Relaxed structures: I4/mmm In(001) on Pnma MoGe2(001)

2 cells of In(001) on 1 of MoGe2(001), with [100] along [010]; the film is strained by +4.4% and −4.2% in the plane and +0.5% along its normal. The learned potential PET-MAD placed the film on the substrate, for up to three pairs of terminations. DFT then relaxed up to 6 Å on each side of the interface, with the rest of the substrate held and the rest of the film rigid, and the same atoms of each slab alone.

The interface (12 Ge, 10 In and 6 Mo atoms), relaxed in r2SCAN+rVV10:
28
Lattice="3.4513 0 0 0 6.3339 0 0 0 38.4" pbc="T T F"
Ge 0.87 5.465 7.472
Ge 2.597 0.849 8.225
Ge 0.864 2.874 9.261
Mo 2.59 4.802 9.483
Mo 2.59 1.595 10.772
Ge 0.866 5.929 11.104
Ge 2.59 4.038 11.921
Ge 0.864 2.313 12.614
Ge 2.588 0.401 13.396
Mo 0.863 4.752 13.737
Mo 0.863 1.576 15.08
Ge 2.588 3.563 15.4
Ge 0.863 5.444 16.223
Ge 2.588 0.839 16.886
Ge 0.863 2.739 17.642
Mo 2.588 4.724 18.041
Mo 2.588 1.624 19.3
Ge 0.863 6.084 19.519
In 0.863 3.498 20.651
In 2.588 0.608 21.906
In 0.863 5.006 23.456
In 0.861 2.155 23.828
In 2.586 1.821 26.233
In 2.586 4.988 26.233
In 0.861 0.229 28.577
In 0.861 3.396 28.577
In 2.586 1.817 30.94
In 2.586 4.984 30.94

The slab of Pnma MoGe2(001) alone (12 Ge and 6 Mo atoms), relaxed in r2SCAN+rVV10:
18
Lattice="3.4513 0 0 0 6.3339 0 0 0 25.6" pbc="T T F"
Ge 0.87 5.465 6.759
Ge 2.597 0.849 7.513
Ge 0.864 2.874 8.549
Mo 2.59 4.802 8.771
Mo 2.59 1.595 10.06
Ge 0.866 5.929 10.391
Ge 2.59 4.038 11.209
Ge 0.864 2.313 11.902
Ge 2.588 0.401 12.684
Mo 0.863 4.752 13.025
Mo 0.863 1.592 14.351
Ge 2.589 3.577 14.752
Ge 0.863 5.479 15.493
Ge 2.588 0.906 16.151
Ge 0.863 2.801 17.133
Mo 2.588 4.787 17.317
Mo 2.589 1.448 18.541
Ge 0.863 5.993 18.835

The strained slab of I4/mmm In(001) alone (10 In atoms), relaxed in r2SCAN+rVV10:
10
Lattice="3.4513 0 0 0 6.3339 0 0 0 23.04" pbc="T T F"
In 2.575 0.932 6.813
In 2.575 4.099 6.813
In 0.849 2.513 9.176
In 0.849 5.68 9.176
In 2.576 0.933 11.521
In 2.576 4.1 11.521
In 0.85 2.508 13.865
In 0.85 5.675 13.865
In 2.576 0.929 16.227
In 2.576 4.096 16.227

The interface (12 Ge, 10 In and 6 Mo atoms), relaxed in r2SCAN+rVV10:
28
Lattice="3.4513 0 0 0 6.3339 0 0 0 38.4" pbc="T T F"
Ge 0.866 2.786 7.403
Mo 2.59 4.567 7.573
Ge 0.866 6.027 8.763
Mo 2.588 1.639 8.927
Ge 2.59 4.159 10.028
Ge 0.863 2.371 10.749
Ge 2.588 0.433 11.468
Mo 0.862 4.759 11.913
Mo 0.863 1.585 13.223
Ge 2.588 3.568 13.564
Ge 0.863 5.47 14.362
Ge 2.588 0.85 15.02
Ge 0.862 2.777 15.774
Mo 2.588 4.739 16.212
Mo 2.587 1.651 17.456
Ge 0.862 6.033 17.691
Ge 2.587 3.96 18.74
Ge 0.863 1.891 19.359
In 0.86 4.817 20.861
In 0.836 1.317 21.936
In 2.536 3.532 23.497
In 2.571 0.129 24.127
In 0.844 1.476 26.277
In 0.844 4.643 26.277
In 2.57 3.051 28.622
In 2.57 6.218 28.622
In 0.844 1.472 30.984
In 0.844 4.639 30.984

The slab of Pnma MoGe2(001) alone (12 Ge and 6 Mo atoms), relaxed in r2SCAN+rVV10:
18
Lattice="3.4513 0 0 0 6.3339 0 0 0 25.6" pbc="T T F"
Ge 0.866 2.786 6.747
Mo 2.59 4.567 6.917
Ge 0.866 6.027 8.107
Mo 2.588 1.639 8.27
Ge 2.59 4.159 9.372
Ge 0.863 2.371 10.092
Ge 2.588 0.433 10.812
Mo 0.862 4.759 11.256
Mo 0.863 1.585 12.567
Ge 2.588 3.568 12.908
Ge 0.863 5.456 13.729
Ge 2.588 0.848 14.348
Ge 0.863 2.767 15.128
Mo 2.588 4.741 15.608
Mo 2.588 1.634 16.739
Ge 0.863 6.147 16.995
Ge 2.589 3.752 18.104
Ge 0.863 1.979 18.963
